Relaxed surfaces of B6Ti12N6O6Ag (P-62m)

Miller indices refer to the conventional cell with roughly a = 5.2 Å, c = 13.4 Å. A slab's termination, or an adsorbate's site, needn't be the most stable one. Unless it was free, the lattice is the bulk crystal's, which may come from another functional.

A (0001) slab with F added as an adsorbate (2 Ag, 12 B, 1 F, 12 N, 12 O and 24 Ti atoms), relaxed in r2SCAN with the first 49 atoms held:
63
Lattice="5.1845 0 0 0 8.9798 0 0 0 28.5691" pbc="T T F"
Ag 0.026 0 6.237
O 1.71 0 7.963
O 4.328 1.474 7.952
O 1.727 2.984 7.984
O 4.322 4.49 7.974
O 1.727 5.995 7.984
O 4.328 7.506 7.952
Ti 3.458 2.997 8.909
Ti 0.877 4.49 8.914
Ti 3.458 5.983 8.909
Ti 3.428 0 8.993
Ti 0.867 1.514 9.003
Ti 0.867 7.466 9.003
N 5.178 0 10.148
N 2.596 1.503 10.138
N 5.18 3 10.125
N 2.595 4.49 10.113
N 5.18 5.98 10.125
N 2.596 7.476 10.138
Ti 1.727 0 11.413
Ti 4.317 1.496 11.407
Ti 1.729 2.992 11.397
Ti 4.321 4.49 11.389
Ti 1.729 5.987 11.397
Ti 4.317 7.484 11.407
B 3.455 0 13.043
B 5.184 0 13.042
B 0.863 1.497 13.039
B 2.591 1.497 13.039
B 3.456 2.993 13.03
B 5.184 2.993 13.03
B 0.863 4.49 13.027
B 2.591 4.49 13.027
B 3.456 5.987 13.03
B 5.184 5.987 13.03
B 0.863 7.483 13.039
B 2.591 7.483 13.039
Ti 1.728 0 14.681
Ti 4.322 1.498 14.672
Ti 1.725 2.994 14.662
Ti 4.32 4.49 14.656
Ti 1.725 5.986 14.662
Ti 4.322 7.482 14.672
N 2.587 1.49 15.944
N 0.004 2.986 15.931
N 2.586 4.49 15.921
N 0.004 5.993 15.931
N 2.587 7.49 15.944
N 0.002 0 15.956
Ti 3.492 0.038 17.026
Ti 3.491 2.95 16.983
Ti 0.817 4.463 17.031
Ti 3.45 6.024 17.138
Ti 0.831 7.537 17.096
O 4.307 4.488 18.102
O 1.75 5.965 18.105
O 4.321 7.476 18.08
O 4.278 1.509 18.226
O 1.724 8.96 18.236
O 1.745 3.05 18.253
Ti 0.859 1.501 18.73
Ag 2.657 4.614 19.833
F 0.868 1.601 20.511

A (0001) slab (2 Ag, 12 B, 12 N, 12 O and 24 Ti atoms), relaxed in r2SCAN with the first 49 atoms held:
62
Lattice="5.1845 0 0 0 8.9798 0 0 0 28.5691" pbc="T T F"
Ag 0.026 0 6.237
O 1.71 0 7.963
O 4.328 1.474 7.952
O 1.727 2.984 7.984
O 4.322 4.49 7.974
O 1.727 5.995 7.984
O 4.328 7.506 7.952
Ti 3.458 2.997 8.909
Ti 0.877 4.49 8.914
Ti 3.458 5.983 8.909
Ti 3.428 0 8.993
Ti 0.867 1.514 9.003
Ti 0.867 7.466 9.003
N 5.178 0 10.148
N 2.596 1.503 10.138
N 5.18 3 10.125
N 2.595 4.49 10.113
N 5.18 5.98 10.125
N 2.596 7.476 10.138
Ti 1.727 0 11.413
Ti 4.317 1.496 11.407
Ti 1.729 2.992 11.397
Ti 4.321 4.49 11.389
Ti 1.729 5.987 11.397
Ti 4.317 7.484 11.407
B 3.455 0 13.043
B 5.184 0 13.042
B 0.863 1.497 13.039
B 2.591 1.497 13.039
B 3.456 2.993 13.03
B 5.184 2.993 13.03
B 0.863 4.49 13.027
B 2.591 4.49 13.027
B 3.456 5.987 13.03
B 5.184 5.987 13.03
B 0.863 7.483 13.039
B 2.591 7.483 13.039
Ti 1.728 0 14.681
Ti 4.322 1.498 14.672
Ti 1.725 2.994 14.662
Ti 4.32 4.49 14.656
Ti 1.725 5.986 14.662
Ti 4.322 7.482 14.672
N 2.587 1.49 15.944
N 0.004 2.986 15.931
N 2.586 4.49 15.921
N 0.004 5.993 15.931
N 2.587 7.49 15.944
N 0.002 0 15.956
Ti 3.459 2.975 17.067
Ti 0.837 4.489 17.078
Ti 3.458 6.003 17.066
Ti 0.867 1.492 17.159
Ti 0.868 7.487 17.16
Ti 3.471 8.979 17.159
O 1.731 0 18.095
O 4.32 1.506 18.085
O 1.736 3.015 18.117
O 4.303 4.49 18.107
O 1.737 5.963 18.118
O 4.32 7.474 18.086
Ag 2.622 4.492 19.83
